Relaxed crystal structures

La3BiO7 (Cmcm), relaxed in r2SCAN:
{"group": "Cmcm", "cell": {"a": 11.244, "b": 7.741, "c": 7.941}, "sites": [["La", "4a", 0, 0, 0], ["La", "8g", 0.229, 0.2902, 0.25], ["Bi", "4b", 0, 0.5, 0], ["O", "16h", 0.1284, 0.3075, 0.965], ["O", "8g", 0.1312, 0.021, 0.25], ["O", "4c", 0, 0.4086, 0.25]]}

MoO3 (Pc), relaxed in r2SCAN:
{"group": "Pc", "cell": {"a": 5.287, "b": 5.188, "c": 7.81, "beta": 91.75}, "sites": [["Mo", "2a", 0.28, 0.0169, 0.28], ["Mo", "2a", 0.779, 0.502, 0.203], ["O", "2a", 0.2467, 0.0726, 0.4957], ["O", "2a", 0.7469, 0.4258, 0.4883], ["O", "2a", 0.4503, 0.2963, 0.2133], ["O", "2a", 0.9523, 0.2084, 0.2022], ["O", "2a", 0.0245, 0.7156, 0.2719], ["O", "2a", 0.5269, 0.7885, 0.2793]]}

MoO3 (I23), relaxed in r2SCAN:
{"group": "I23", "cell": {"a": 7.537}, "sites": [["Mo", "8c", 0.2781, 0.2781, 0.2781], ["O", "24f", 0.0031, 0.2106, 0.2803]]}

MoO3 (R-3), relaxed in r2SCAN:
{"group": "R-3", "cell": {"a": 10.698, "c": 13.103}, "sites": [["Mo", "6c", 0, 0, 0.2809], ["Mo", "18f", 0.6891, 0.8707, 0.0974], ["O", "18f", 0.837, 0.8904, 0.1685], ["O", "18f", 0.027, 0.2593, 0.9777], ["O", "18f", 0.1654, 0.1156, 0.34], ["O", "18f", 0.3168, 0.4048, 0.1888]]}

WMoO6 (R3), relaxed in r2SCAN:
{"group": "R3", "cell": {"a": 10.687, "c": 13.092}, "sites": [["Mo", "3a", 0, 0, 0.2809], ["Mo", "9b", 0.3133, 0.1326, 0.9074], ["W", "3a", 0, 0, 0.7259], ["W", "9b", 0.6864, 0.8664, 0.0987], ["O", "9b", 0.8367, 0.8914, 0.1727], ["O", "9b", 0.1627, 0.1071, 0.8351], ["O", "9b", 0.0256, 0.2597, 0.9826], ["O", "9b", 0.9743, 0.7418, 0.0234], ["O", "9b", 0.166, 0.1125, 0.3428], ["O", "9b", 0.8335, 0.8847, 0.6639], ["O", "9b", 0.3192, 0.407, 0.1904], ["O", "9b", 0.6822, 0.5949, 0.8155]]}

NaMoO2 (P-1), relaxed in r2SCAN:
{"group": "P-1", "cell": {"a": 5.769, "b": 5.873, "c": 6.001, "alpha": 75.44, "beta": 75.93, "gamma": 60.11}, "sites": [["Na", "1b", 0, 0, 0.5], ["Na", "1f", 0.5, 0, 0.5], ["Na", "1g", 0, 0.5, 0.5], ["Na", "1h", 0.5, 0.5, 0.5], ["Mo", "2i", 0.7534, 0.708, -0.0056], ["Mo", "2i", 0.7148, 0.2783, 0.0008], ["O", "2i", 0.3742, 0.3842, 0.2533], ["O", "2i", 0.8788, 0.3632, 0.2356], ["O", "2i", 0.3825, 0.8893, 0.2114], ["O", "2i", 0.884, 0.8776, 0.187]]}

NaMo2O4 (P-1), relaxed in r2SCAN:
{"group": "P-1", "cell": {"a": 5.751, "b": 5.691, "c": 6.323, "alpha": 102.6, "beta": 102.5, "gamma": 59.97}, "sites": [["Na", "2i", 0.3386, 0.3187, 0.508], ["Mo", "2i", 0.7614, 0.7037, -0.0096], ["Mo", "2i", 0.7281, 0.287, 0.0067], ["O", "2i", 0.4592, 0.4515, 0.2336], ["O", "2i", 0.9606, 0.4398, 0.2258], ["O", "2i", 0.4524, 0.9459, 0.1829], ["O", "2i", 0.9412, 0.9348, 0.1592]]}

SrMo4O8 (P-1), relaxed in r2SCAN:
{"group": "P-1", "cell": {"a": 5.753, "b": 5.696, "c": 6.755, "alpha": 72.49, "beta": 76.04, "gamma": 60.01}, "sites": [["Sr", "1h", 0.5, 0.5, 0.5], ["Mo", "2i", 0.7663, 0.7086, 0.982], ["Mo", "2i", 0.7253, 0.2837, 0.0076], ["O", "2i", 0.3911, 0.3548, 0.2269], ["O", "2i", 0.8876, 0.3491, 0.2157], ["O", "2i", 0.4023, 0.866, 0.169], ["O", "2i", 0.8935, 0.8655, 0.1497]]}

MoO3 (R3), relaxed in r2SCAN:
{"group": "R3", "cell": {"a": 10.606, "c": 13.307}, "sites": [["Mo", "3a", 0, 0, 0.277], ["Mo", "3a", 0, 0, 0.7175], ["Mo", "9b", 0.6927, 0.8734, 0.09], ["Mo", "9b", 0.3194, 0.1269, 0.9036], ["O", "9b", 0.8354, 0.8895, 0.1661], ["O", "9b", 0.1638, 0.045, 0.8277], ["O", "9b", 0.0077, 0.2844, -0.0047], ["O", "9b", -0.0069, 0.7801, -0.0016], ["O", "9b", 0.1664, 0.1182, 0.3351], ["O", "9b", 0.4993, 0.2805, -0.0076], ["O", "9b", 0.3379, 0.3816, 0.1644], ["O", "9b", 0.3297, 0.8859, 0.1629]]}
